Relaxed structures from a DFT study of interstitial H in amorphous In-Ga-Zn oxide (In:Ga:Zn = 2:1:1)

They can include metastable forms and reference structures, such as a clean host or a free molecule. Learned potentials proposed many of the starting structures, and made any amorphous part.

A periodic cell (Ga18HIn36O99Zn18, charge +1), relaxed in r2SCAN:
172
Lattice="12.996 0 0 0 12.996 0 0 0 12.996" pbc="T T T"
O 5.91 5.313 0.011
In 0.848 6.725 0.006
O 3.325 1 0.066
O 10.386 2.289 0.102
O 2.982 6.231 0.139
O 5.31 8.42 0.138
Zn 4.168 11.693 0.124
O 11.006 12.535 0.258
In 10.457 6.432 0.39
O 8.403 12.623 0.424
In 7.342 8.593 0.506
O 5.606 12.832 0.802
In 12.091 3.553 0.951
In 4.806 6.697 1.148
Ga 9.75 0.742 1.165
Zn 8.741 3.793 1.232
O 8.996 7.639 1.202
O 1.089 10.417 1.171
Zn 5.922 3.899 1.39
Zn 2.521 4.437 1.372
Ga 2.543 9.067 1.432
O 8.175 1.975 1.515
O 0.609 5.049 1.509
O 10.432 4.699 1.751
O 3.714 10.676 1.82
Zn 7.085 11.996 1.794
O 1.087 0.374 1.877
In 4.325 1.225 1.906
O 1.144 7.843 1.877
O 7.112 10.12 1.942
O 11.548 7.349 2.038
O 6.425 7.466 2.412
O 2.813 2.865 2.532
O 4.169 5.221 2.48
O 3.774 8.12 2.491
O 10.819 10.19 2.547
O 7.401 4.5 2.586
In 12.777 9.449 2.554
In 2.111 11.786 2.703
O 12.181 2.441 2.772
In 5.33 9.496 2.759
O 5.521 2.569 2.942
In 9.873 8.344 2.903
O 10.008 0.394 2.985
In 0.112 6.383 3.18
In 1.148 1.909 3.363
Ga 7.238 6.155 3.357
In 7.469 1.986 3.492
O 6.852 12.934 3.482
O 3.346 0.329 3.631
Ga 10.136 4.911 3.559
Ga 10.838 1.809 3.82
Zn 4.17 3.69 3.758
O 9.044 6.387 3.849
Zn 3.602 6.599 3.848
Zn 10.162 11.521 3.782
O 0.937 10.668 3.909
O 9.583 3.214 4.138
O 11.714 5.293 4.37
O 1.785 6.162 4.44
O 12.821 8.182 4.48
O 5.862 10.163 4.672
O 9.71 8.935 4.88
Ga 6.832 11.786 4.915
O 0.911 3.199 5.06
O 6.654 6.567 5.136
O 1.036 0.629 5.221
O 8.672 11.608 5.248
O 3.685 7.843 5.331
O 4.156 4.689 5.368
O 11.471 11.385 5.363
Ga 2.946 0.486 5.462
O 7.451 2.307 5.541
O 10.955 1.361 5.609
Zn 8.727 7.412 5.609
In 11.597 9.274 5.759
In 0.571 11.62 5.753
In 2.039 4.662 5.892
In 1.605 7.875 5.873
In 5.531 8.478 5.925
O 2.778 11.722 6.008
Zn 12.834 2.089 6.234
Ga 11.675 5.488 6.202
O 5.816 12.506 6.307
Zn 10.284 12.675 6.331
In 9.349 2.866 6.376
In 5.934 5.125 6.487
O 10.221 6.574 6.619
O 3.771 1.598 6.699
In 5.908 1.605 6.723
O 0.301 6.142 6.741
O 7.582 8.749 6.683
O 0.63 9.607 6.708
Zn 8.899 10.281 6.688
H 8.911 5.397 6.776
O 11.196 3.886 6.951
O 8.231 4.738 7.074
In 4.287 11.451 7.37
O 4.655 9.381 7.65
O 10.584 9.483 7.61
O 5.552 3.564 7.785
O 2.286 4.514 7.913
O 5.921 6.76 7.944
O 9.44 12.013 7.936
O 2.231 7.541 7.973
O 12.764 11.955 8.019
O 12.812 1.948 8.132
O 9.794 2.104 8.246
Zn 10.538 7.626 8.205
Ga 7.241 8.019 8.335
O 7.065 1.376 8.454
In 3.578 3.095 8.616
In 1.137 10.384 8.59
Ga 11.396 3.061 8.727
In 0.986 6.022 8.766
Ga 3.585 8.412 8.817
O 2.458 12.15 8.761
Zn 8.503 5.29 8.984
In 0.946 0.563 9.14
O 8.791 7.233 9.054
In 11.037 11.108 9.054
O 5.146 11.681 9.247
In 8.823 0.628 9.358
O 12.035 7.168 9.442
O 12.591 4.49 9.523
Zn 5.791 0.398 9.572
Zn 6.678 3.021 9.608
Zn 5.353 5.944 9.642
O 7.448 9.305 9.575
O 9.975 4.601 9.948
O 2.639 9.649 9.852
O 4.936 2.03 9.998
O 2.134 2.225 10.034
O 6.975 4.899 10.151
O 12.783 10.063 10.185
O 4.117 4.615 10.259
O 4.396 7.583 10.296
Zn 3.435 11.465 10.341
Ga 11.364 5.686 10.528
O 10.252 12.542 10.528
O 11.188 2.502 10.556
O 10.244 9.675 10.578
Ga 8.773 8.384 10.745
In 6.605 10.782 10.658
Ga 11.744 8.522 10.8
O 7.233 12.747 10.819
O 1.412 5.87 10.896
O 8.179 2.217 10.976
In 0.764 3.555 11.03
O 0.284 12.973 11.053
Ga 9.647 3.289 11.367
O 10.36 7.218 11.406
Ga 3.099 5.416 11.509
O 4.812 10.528 11.619
In 11.548 0.877 11.735
In 3.948 2.475 11.739
O 7.564 7.333 11.708
Ga 4.214 8.765 11.725
Ga 7.33 5.535 11.893
O 8.113 9.952 12.04
In 1.072 10.12 11.98
O 2.443 11.711 12.046
In 9.633 11.338 12.191
O 11.989 5.25 12.296
O 12.803 8.397 12.289
O 2.507 3.809 12.39
O 8.886 4.687 12.495
In 7.069 1.085 12.586
O 0.163 2.294 12.617
O 2.595 8.774 12.577
In 1.369 0.458 12.817
O 5.636 2.541 12.992

A periodic cell (Ga18HIn36O99Zn18, charge +1), relaxed in HSE06:
172
Lattice="12.996 0 0 0 12.996 0 0 0 12.996" pbc="T T T"
O 5.895 5.314 0.009
In 0.838 6.716 0.028
O 3.322 1.069 0.057
O 10.383 2.289 0.112
O 2.971 6.283 0.101
O 5.323 8.385 0.115
Zn 4.171 11.662 0.124
O 10.965 12.536 0.237
In 10.454 6.457 0.407
O 8.38 12.64 0.421
In 7.343 8.593 0.504
O 5.567 12.859 0.798
In 12.084 3.572 0.948
In 4.799 6.687 1.145
Ga 9.738 0.746 1.166
O 9.018 7.69 1.216
O 1.083 10.413 1.181
Zn 8.759 3.787 1.254
Zn 5.967 3.863 1.337
Zn 2.506 4.424 1.381
Ga 2.543 9.07 1.425
O 8.183 1.975 1.55
O 0.606 5.062 1.521
O 10.435 4.717 1.756
O 3.704 10.673 1.826
Zn 7.044 12.01 1.782
O 1.123 0.393 1.863
In 4.272 1.214 1.916
O 1.147 7.849 1.889
O 7.057 10.131 1.899
O 11.556 7.341 2.056
O 6.415 7.457 2.404
O 4.093 5.248 2.472
O 3.779 8.13 2.474
O 2.795 2.849 2.558
O 7.388 4.509 2.577
In 12.803 9.453 2.583
O 10.858 10.178 2.585
In 2.107 11.79 2.684
O 12.181 2.452 2.764
In 5.323 9.49 2.758
O 5.51 2.565 2.881
In 9.905 8.346 2.921
O 10.038 0.397 2.975
In 0.116 6.394 3.198
In 1.127 1.912 3.373
Ga 7.232 6.156 3.357
In 7.429 1.96 3.487
O 6.853 12.917 3.492
O 3.369 0.287 3.627
Ga 10.143 4.93 3.564
Zn 4.187 3.713 3.725
Ga 10.831 1.826 3.811
O 9.035 6.394 3.845
Zn 3.558 6.635 3.833
Zn 10.199 11.538 3.787
O 0.954 10.689 3.908
O 9.603 3.24 4.153
O 11.711 5.326 4.381
O 1.767 6.163 4.473
O 12.847 8.201 4.5
O 5.878 10.138 4.662
O 9.752 8.913 4.896
Ga 6.844 11.765 4.919
O 0.909 3.193 5.069
O 6.632 6.548 5.132
O 1.059 0.621 5.208
O 8.683 11.588 5.239
O 3.676 7.856 5.332
O 4.159 4.661 5.368
O 11.505 11.391 5.376
Ga 2.966 0.478 5.451
O 7.456 2.284 5.524
O 10.956 1.365 5.594
Zn 8.749 7.4 5.615
In 0.605 11.618 5.75
In 11.627 9.294 5.768
In 2.056 4.642 5.88
In 1.608 7.863 5.91
In 5.53 8.465 5.916
O 2.791 11.733 6.041
Zn 12.821 2.094 6.24
Ga 11.672 5.481 6.216
O 5.832 12.485 6.312
Zn 10.313 12.675 6.344
In 9.352 2.874 6.362
In 5.919 5.124 6.488
O 10.207 6.54 6.647
O 3.805 1.591 6.666
In 5.924 1.592 6.72
O 7.583 8.731 6.677
O 0.657 9.621 6.726
Zn 8.921 10.257 6.662
H 8.916 5.382 6.791
O 0.283 6.15 6.764
O 11.202 3.875 6.954
O 8.234 4.725 7.077
In 4.308 11.432 7.367
O 4.659 9.368 7.635
O 10.603 9.477 7.603
O 5.55 3.559 7.773
O 2.272 4.485 7.894
O 5.932 6.748 7.941
O 9.452 12.015 7.937
O 2.247 7.492 7.974
O 12.803 1.933 8.139
O 12.736 11.953 8.052
O 9.788 2.103 8.22
Zn 10.543 7.623 8.214
Ga 7.245 8.013 8.33
O 7.066 1.364 8.448
In 3.585 3.102 8.612
In 1.116 10.417 8.612
Ga 11.391 3.045 8.732
In 0.981 5.99 8.762
Ga 3.576 8.409 8.803
O 2.423 12.169 8.783
Zn 8.505 5.294 8.99
O 8.79 7.239 9.061
In 11.021 11.101 9.06
In 0.935 0.576 9.161
O 5.126 11.683 9.245
In 8.834 0.635 9.341
O 12.576 4.469 9.545
O 12.032 7.159 9.465
Zn 5.798 0.392 9.567
Zn 6.668 3.013 9.611
Zn 5.354 5.947 9.642
O 7.421 9.28 9.588
O 2.634 9.654 9.81
O 4.92 2.023 9.978
O 2.134 2.245 10.024
O 9.968 4.614 9.977
O 6.973 4.899 10.157
O 12.794 10.073 10.225
O 4.109 4.62 10.253
O 4.383 7.587 10.285
Zn 3.416 11.457 10.341
O 11.13 2.471 10.545
O 10.239 12.541 10.522
Ga 11.365 5.683 10.552
O 10.248 9.664 10.561
In 6.592 10.77 10.643
Ga 8.775 8.38 10.749
Ga 11.752 8.521 10.814
O 7.229 12.722 10.81
O 1.403 5.821 10.88
O 8.176 2.194 10.956
In 0.799 3.568 11.027
O 0.282 0.029 11.077
Ga 9.621 3.285 11.363
O 10.366 7.229 11.429
Ga 3.097 5.427 11.503
O 4.813 10.516 11.609
In 11.534 0.886 11.742
In 3.977 2.507 11.726
O 7.593 7.321 11.734
Ga 4.219 8.754 11.723
Ga 7.324 5.528 11.9
O 8.114 9.954 12.03
In 1.068 10.133 12.006
O 2.435 11.732 12.059
In 9.593 11.364 12.168
O 11.98 5.277 12.325
O 12.829 8.382 12.288
O 2.542 3.825 12.402
O 8.861 4.66 12.503
In 7.064 1.064 12.556
O 0.156 2.338 12.605
O 2.608 8.823 12.573
In 1.385 0.507 12.807
O 5.704 2.561 12.892

A periodic cell (Ga18HIn36O99Zn18, charge -1), relaxed in r2SCAN:
172
Lattice="12.996 0 0 0 12.996 0 0 0 12.996" pbc="T T T"
O 3.356 1.069 0.017
O 10.382 2.302 0.046
O 5.71 2.54 0.017
In 0.824 6.692 0.03
O 5.301 8.421 0.132
Zn 4.192 11.625 0.137
O 2.966 6.254 0.165
O 10.99 12.554 0.243
In 10.439 6.455 0.435
O 8.395 12.643 0.447
In 7.343 8.623 0.528
O 5.592 12.81 0.794
In 12.058 3.564 0.927
Ga 9.76 0.751 1.188
Zn 8.702 3.803 1.228
In 4.809 6.699 1.157
O 9.052 7.745 1.218
O 1.07 10.381 1.194
Zn 5.875 3.926 1.414
Zn 2.536 4.42 1.393
O 0.615 5.012 1.523
Ga 2.547 9.016 1.46
O 8.231 1.981 1.574
O 1.114 0.383 1.824
O 10.397 4.694 1.782
O 3.7 10.622 1.822
Zn 7.082 12.045 1.837
In 4.321 1.201 1.884
O 1.142 7.808 1.888
O 7.065 10.165 1.947
O 11.541 7.316 2.12
O 6.491 7.474 2.318
O 2.798 2.822 2.541
O 4.217 5.157 2.452
O 3.792 8.068 2.526
O 7.382 4.495 2.598
In 12.764 9.393 2.594
O 10.819 10.15 2.639
O 12.141 2.441 2.737
In 2.084 11.764 2.667
In 5.324 9.471 2.787
O 5.503 2.544 2.927
O 10.043 0.368 2.995
In 9.843 8.316 3.002
In 0.14 6.334 3.213
In 1.102 1.898 3.333
Ga 7.194 6.163 3.367
In 7.464 2.066 3.529
O 6.878 12.989 3.525
O 3.417 0.215 3.585
Ga 10.112 4.863 3.601
Zn 4.15 3.636 3.772
Ga 10.843 1.789 3.865
O 9.001 6.334 3.901
O 0.945 10.634 3.896
Zn 10.205 11.522 3.863
Zn 3.735 6.516 3.965
O 9.578 3.177 4.253
O 11.711 5.238 4.392
O 1.844 6.091 4.414
O 12.874 8.133 4.5
O 5.858 10.142 4.692
O 6.191 6.55 4.896
Ga 6.828 11.769 4.911
O 9.622 8.822 4.973
O 1.09 0.527 5.118
O 0.922 3.141 5.058
O 8.65 11.572 5.242
O 3.637 7.904 5.338
Ga 2.978 0.384 5.403
O 4.133 4.632 5.371
O 11.244 1.19 5.517
O 7.259 2.592 5.542
O 11.437 11.239 5.455
In 0.523 11.533 5.738
Zn 8.868 7.065 5.828
In 2.051 4.601 5.911
In 1.621 7.837 5.878
In 5.521 8.429 5.944
In 11.554 9.054 5.855
O 2.752 11.649 6.026
Zn 12.948 1.908 6.189
Ga 11.767 5.498 6.219
O 5.761 12.496 6.26
In 6.015 5.085 6.414
Zn 10.355 12.753 6.429
In 9.078 3.27 6.543
Zn 8.918 10.129 6.525
O 10.766 6.995 6.551
O 3.734 1.534 6.655
In 5.861 1.589 6.696
O 8.183 5.317 6.665
O 0.446 6.016 6.726
O 7.574 8.6 6.662
O 0.605 9.544 6.754
O 11.028 4.079 7.086
In 4.278 11.425 7.377
O 4.655 9.367 7.676
O 10.528 9.496 7.688
O 5.505 3.549 7.755
O 9.937 1.904 7.94
O 5.839 6.756 7.908
O 9.443 12.027 7.939
O 2.292 4.453 7.95
O 2.233 7.504 8.003
O 12.764 11.955 8.045
O 12.912 1.988 8.089
Zn 10.557 7.652 8.335
Ga 7.244 7.924 8.326
O 7.068 1.26 8.368
H 8.149 3.578 8.363
Ga 11.408 2.986 8.636
In 3.604 3.06 8.627
In 1.123 10.365 8.612
Zn 8.494 5.208 8.797
In 1.005 5.975 8.787
Ga 3.585 8.385 8.828
O 2.457 12.127 8.776
In 10.997 11.095 9.047
In 0.957 0.549 9.133
O 8.807 7.168 9.055
O 5.146 11.686 9.246
In 8.879 0.666 9.278
Zn 6.781 3.069 9.435
O 12.082 7.143 9.513
Zn 5.832 0.396 9.578
O 12.587 4.437 9.564
Zn 5.32 5.905 9.594
O 7.4 9.197 9.601
O 2.642 9.634 9.861
O 5.02 2.052 9.989
O 2.18 2.176 10.045
O 9.932 4.66 10.008
O 6.946 4.987 10.146
O 12.786 10.058 10.231
O 4.101 4.585 10.289
O 4.332 7.519 10.332
O 11.023 2.396 10.409
Zn 3.437 11.453 10.351
O 10.245 12.534 10.523
Ga 11.363 5.661 10.559
O 10.232 9.657 10.602
In 6.607 10.755 10.616
Ga 8.768 8.348 10.76
O 7.251 12.71 10.821
O 8.159 2.193 10.924
O 1.423 5.835 10.919
Ga 11.743 8.52 10.852
In 0.866 3.56 11.009
O 0.284 12.995 11.049
Ga 9.593 3.304 11.323
O 10.363 7.223 11.438
Ga 3.135 5.454 11.536
O 4.811 10.507 11.597
In 11.53 0.894 11.707
In 4.056 2.551 11.73
Ga 4.2 8.749 11.726
O 7.596 7.337 11.788
Ga 7.294 5.542 11.875
O 8.087 9.972 12.037
In 1.066 10.125 12.023
O 2.453 11.717 12.073
In 9.595 11.365 12.176
O 11.976 5.279 12.349
O 12.799 8.388 12.339
O 2.558 3.819 12.413
In 7.083 1.064 12.544
O 8.835 4.674 12.507
O 0.141 2.329 12.556
O 2.591 8.781 12.593
In 1.411 0.518 12.763
O 5.852 5.303 12.976

A periodic cell (Ga18HIn36O99Zn18, charge -1), relaxed in HSE06:
172
Lattice="12.996 0 0 0 12.996 0 0 0 12.996" pbc="T T T"
O 3.332 1.097 0.011
O 10.377 2.318 0.03
O 5.716 2.531 0.007
In 0.823 6.681 0.049
O 2.957 6.277 0.14
O 5.313 8.388 0.11
Zn 4.178 11.596 0.124
O 10.939 12.576 0.227
In 10.452 6.49 0.458
In 7.346 8.615 0.527
O 8.361 12.681 0.458
O 5.552 12.816 0.776
In 12.052 3.585 0.924
Ga 9.744 0.77 1.199
In 4.805 6.689 1.151
O 9.067 7.779 1.239
O 1.059 10.37 1.189
Zn 8.698 3.831 1.266
Zn 5.874 3.922 1.409
Zn 2.527 4.406 1.399
O 0.616 5.025 1.535
Ga 2.545 9.007 1.456
O 8.26 2.003 1.625
O 1.115 0.383 1.809
O 10.404 4.719 1.788
O 3.688 10.601 1.811
Zn 7.035 12.042 1.818
In 4.3 1.201 1.871
O 1.141 7.812 1.898
O 7.019 10.162 1.907
O 11.549 7.325 2.144
O 6.483 7.468 2.31
O 4.19 5.154 2.434
O 2.792 2.803 2.547
O 3.796 8.057 2.512
O 7.357 4.516 2.599
In 12.78 9.395 2.609
In 2.085 11.762 2.626
O 12.152 2.458 2.724
O 10.853 10.151 2.679
In 5.315 9.454 2.776
O 5.496 2.527 2.913
O 10.063 0.385 2.998
In 9.866 8.331 3.015
In 0.149 6.35 3.231
In 1.095 1.891 3.325
Ga 7.193 6.175 3.374
O 3.434 0.175 3.545
In 7.434 2.01 3.527
O 6.858 12.956 3.522
Ga 10.13 4.885 3.61
Zn 4.155 3.638 3.763
Ga 10.853 1.812 3.862
O 8.999 6.34 3.903
O 0.988 10.625 3.87
Zn 10.224 11.541 3.892
Zn 3.72 6.522 3.966
O 9.62 3.208 4.278
O 11.722 5.266 4.406
O 1.836 6.096 4.436
O 12.895 8.148 4.529
O 5.849 10.115 4.669
O 6.192 6.559 4.903
Ga 6.827 11.737 4.906
O 0.97 3.13 5.049
O 9.657 8.809 4.98
O 1.129 0.509 5.09
O 8.638 11.524 5.21
O 3.63 7.911 5.343
Ga 3.015 0.365 5.363
O 4.136 4.646 5.361
O 11.319 1.188 5.481
O 7.303 2.507 5.53
O 11.489 11.249 5.469
In 0.576 11.511 5.695
Zn 8.878 7.058 5.833
In 2.062 4.601 5.908
In 1.627 7.834 5.903
In 5.516 8.431 5.937
In 11.571 9.07 5.867
O 2.775 11.653 6.032
Zn 0.005 1.902 6.18
Ga 11.765 5.508 6.234
O 5.786 12.461 6.273
In 5.998 5.111 6.43
In 9.075 3.286 6.522
Zn 8.933 10.12 6.502
Zn 10.486 12.799 6.503
O 3.785 1.522 6.581
O 10.771 7.002 6.567
In 5.887 1.562 6.694
O 8.162 5.297 6.657
O 0.447 5.998 6.742
O 7.571 8.595 6.658
O 0.63 9.567 6.768
O 11.007 4.107 7.111
In 4.29 11.415 7.375
O 5.509 3.539 7.733
O 4.647 9.362 7.663
O 10.537 9.506 7.683
O 9.949 1.892 7.864
O 2.289 4.429 7.939
O 5.847 6.756 7.911
O 9.475 12.059 7.938
O 2.238 7.463 8
O 12.911 1.984 8.081
O 12.71 11.97 8.109
Zn 10.565 7.667 8.347
Ga 7.249 7.928 8.321
O 7.076 1.252 8.376
H 8.182 3.561 8.372
Ga 11.405 2.976 8.619
In 3.626 3.088 8.646
In 1.082 10.406 8.629
Zn 8.505 5.207 8.82
In 1.003 5.944 8.788
Ga 3.562 8.393 8.813
O 2.416 12.146 8.778
In 0.939 0.562 9.147
O 8.807 7.176 9.055
In 10.965 11.086 9.07
O 5.118 11.696 9.247
In 8.914 0.706 9.252
Zn 6.778 3.072 9.431
O 12.077 7.13 9.536
Zn 5.848 0.393 9.583
O 12.572 4.411 9.591
Zn 5.325 5.93 9.61
O 7.377 9.182 9.615
O 2.617 9.642 9.819
O 5.01 2.051 9.99
O 2.181 2.193 10.032
O 9.926 4.669 10.063
O 6.942 4.994 10.151
O 4.101 4.597 10.282
O 4.318 7.536 10.314
O 12.791 10.057 10.273
Zn 3.409 11.444 10.339
O 10.929 2.338 10.353
O 10.208 12.531 10.529
Ga 11.365 5.658 10.588
O 10.232 9.634 10.579
In 6.583 10.74 10.609
Ga 8.769 8.344 10.762
O 7.22 12.681 10.845
O 8.137 2.172 10.92
O 1.42 5.793 10.906
Ga 11.746 8.513 10.868
In 0.889 3.558 11.006
O 0.266 0.056 11.062
Ga 9.561 3.293 11.336
Ga 3.129 5.447 11.535
O 10.367 7.229 11.466
O 4.797 10.489 11.582
In 11.502 0.91 11.703
In 4.065 2.552 11.731
Ga 4.202 8.734 11.726
O 7.619 7.328 11.806
Ga 7.289 5.537 11.883
O 8.087 9.974 12.032
In 1.064 10.114 12.037
O 2.428 11.724 12.068
In 9.531 11.411 12.172
O 12.818 8.361 12.341
O 2.58 3.82 12.417
O 11.974 5.305 12.381
In 7.054 1.051 12.519
O 0.124 2.363 12.544
O 8.796 4.645 12.522
O 2.599 8.8 12.592
In 1.402 0.539 12.756
O 5.834 5.3 12.967

A periodic cell (Ga18HIn36O99Zn18, charge +1), relaxed in r2SCAN:
172
Lattice="12.996 0 0 0 12.996 0 0 0 12.996" pbc="T T T"
O 3.048 6.294 0.063
O 5.334 8.468 0.111
Zn 4.144 11.738 0.134
O 3.258 0.957 0.231
O 10.454 2.228 0.339
O 11.034 12.499 0.256
In 10.558 6.497 0.379
In 7.384 8.663 0.48
O 8.429 12.573 0.468
O 5.582 12.904 0.86
In 12.121 3.513 1.056
Zn 8.895 3.678 1.099
In 4.856 6.7 1.095
Ga 9.794 0.665 1.225
Zn 6.034 3.812 1.165
O 9.039 7.66 1.164
O 1.078 10.411 1.224
Zn 2.537 4.396 1.419
Ga 2.55 9.079 1.404
O 8.107 1.948 1.457
O 0.639 5.03 1.497
O 10.467 4.729 1.724
O 3.705 10.721 1.833
O 1.187 7.815 1.861
O 7.125 10.181 1.927
Zn 7.081 12.065 1.859
O 1.061 0.359 1.989
In 4.226 1.141 2.091
O 11.569 7.351 2.095
O 6.499 7.472 2.295
O 4.114 5.269 2.446
O 3.811 8.143 2.42
O 7.454 4.46 2.468
O 2.791 2.834 2.633
In 12.773 9.38 2.593
O 10.82 10.132 2.55
O 5.508 2.633 2.702
In 5.348 9.508 2.697
In 2.076 11.743 2.782
O 12.189 2.449 2.9
In 9.835 8.306 2.925
O 10.023 0.352 3.038
In 0.156 6.342 3.179
Ga 7.233 6.115 3.26
In 7.443 2.158 3.437
O 6.82 0.05 3.528
In 1.138 1.882 3.499
Ga 10.145 4.886 3.533
Zn 4.239 3.754 3.699
O 3.293 0.271 3.791
Zn 3.557 6.676 3.759
Zn 10.222 11.472 3.777
Ga 10.813 1.786 3.888
O 9.011 6.312 3.888
O 0.904 10.621 3.968
O 9.54 3.198 4.117
O 11.727 5.26 4.35
O 1.837 6.061 4.411
O 12.892 8.118 4.493
O 5.88 10.115 4.625
Ga 6.828 11.747 4.846
O 6.379 6.485 4.893
O 9.678 8.801 4.898
O 0.924 3.133 5.196
O 8.646 11.541 5.199
O 0.964 0.55 5.342
O 3.643 7.901 5.256
O 4.242 4.446 5.446
O 11.393 11.263 5.404
O 7.249 2.591 5.478
Ga 2.843 0.403 5.631
O 10.882 1.38 5.677
Zn 8.88 7.039 5.77
In 5.567 8.342 5.803
In 11.571 9.041 5.842
In 0.457 11.53 5.816
In 2.141 4.602 5.902
In 1.629 7.838 5.889
Ga 11.818 5.508 6.18
O 2.715 11.629 6.157
O 5.782 12.421 6.223
Zn 12.748 2.068 6.316
Zn 10.204 12.639 6.284
In 9.253 3.114 6.38
In 6.104 5.029 6.356
Zn 8.89 10.009 6.361
In 5.871 1.484 6.558
O 10.725 6.947 6.553
O 7.606 8.496 6.566
O 0.481 6.048 6.72
O 3.757 1.52 6.8
O 8.228 5.012 6.827
O 0.571 9.52 6.788
O 11.206 3.965 6.928
In 4.363 11.302 7.324
O 4.834 9.274 7.602
O 10.458 9.564 7.615
O 5.54 3.536 7.764
O 2.345 4.438 7.943
O 5.951 6.677 7.889
O 2.349 7.463 7.949
O 12.707 11.945 8.039
O 9.421 12.247 7.958
O 12.697 1.958 8.223
O 7.008 1.398 8.287
O 9.655 2.401 8.297
H 6.279 3.121 8.26
Zn 10.552 7.722 8.304
Ga 7.199 8.022 8.29
In 1.13 10.423 8.624
In 3.551 2.99 8.651
Ga 11.354 3.19 8.731
Zn 8.47 5.315 8.734
In 1.08 5.99 8.764
Ga 3.675 8.386 8.767
O 2.353 12.231 8.875
O 8.786 7.272 9.022
In 10.919 11.197 8.992
In 0.828 0.574 9.233
O 5.122 11.715 9.194
In 8.767 0.78 9.299
Zn 5.818 0.446 9.441
O 12.603 4.542 9.517
O 12.113 7.246 9.456
O 7.436 9.349 9.496
Zn 5.377 5.943 9.581
O 2.748 9.68 9.717
O 9.99 4.765 9.79
O 4.873 1.992 10.012
O 2.081 2.239 10.143
O 7.051 4.951 10.159
O 4.237 4.571 10.269
O 4.474 7.613 10.28
O 12.838 10.102 10.261
Zn 3.419 11.502 10.333
Ga 11.394 5.781 10.497
O 10.187 12.657 10.535
O 11.129 2.643 10.622
O 10.27 9.739 10.551
In 6.589 10.827 10.594
Zn 6.362 3.199 10.686
Ga 8.777 8.463 10.674
Ga 11.783 8.584 10.818
O 7.18 12.808 10.791
O 1.508 5.794 10.882
O 8.173 2.26 11.004
Ga 9.544 3.483 11.114
In 0.723 3.645 11.107
O 0.181 0.023 11.15
O 10.377 7.28 11.384
Ga 3.204 5.346 11.523
O 4.803 10.597 11.607
In 3.747 2.262 11.738
O 7.589 7.446 11.682
Ga 4.232 8.806 11.696
In 11.449 0.974 11.774
Ga 7.424 5.673 11.867
O 8.104 10.014 11.974
In 1.03 10.174 12.047
In 9.659 11.359 12.148
O 2.406 11.76 12.065
O 12.062 5.324 12.249
O 12.798 8.394 12.34
O 8.952 4.729 12.424
O 5.747 2.62 12.539
O 2.577 3.801 12.462
O 2.601 8.843 12.54
In 7.086 0.99 12.62
O 0.174 2.334 12.662
In 1.262 0.429 12.922
O 5.984 5.332 12.943
In 0.915 6.723 12.968
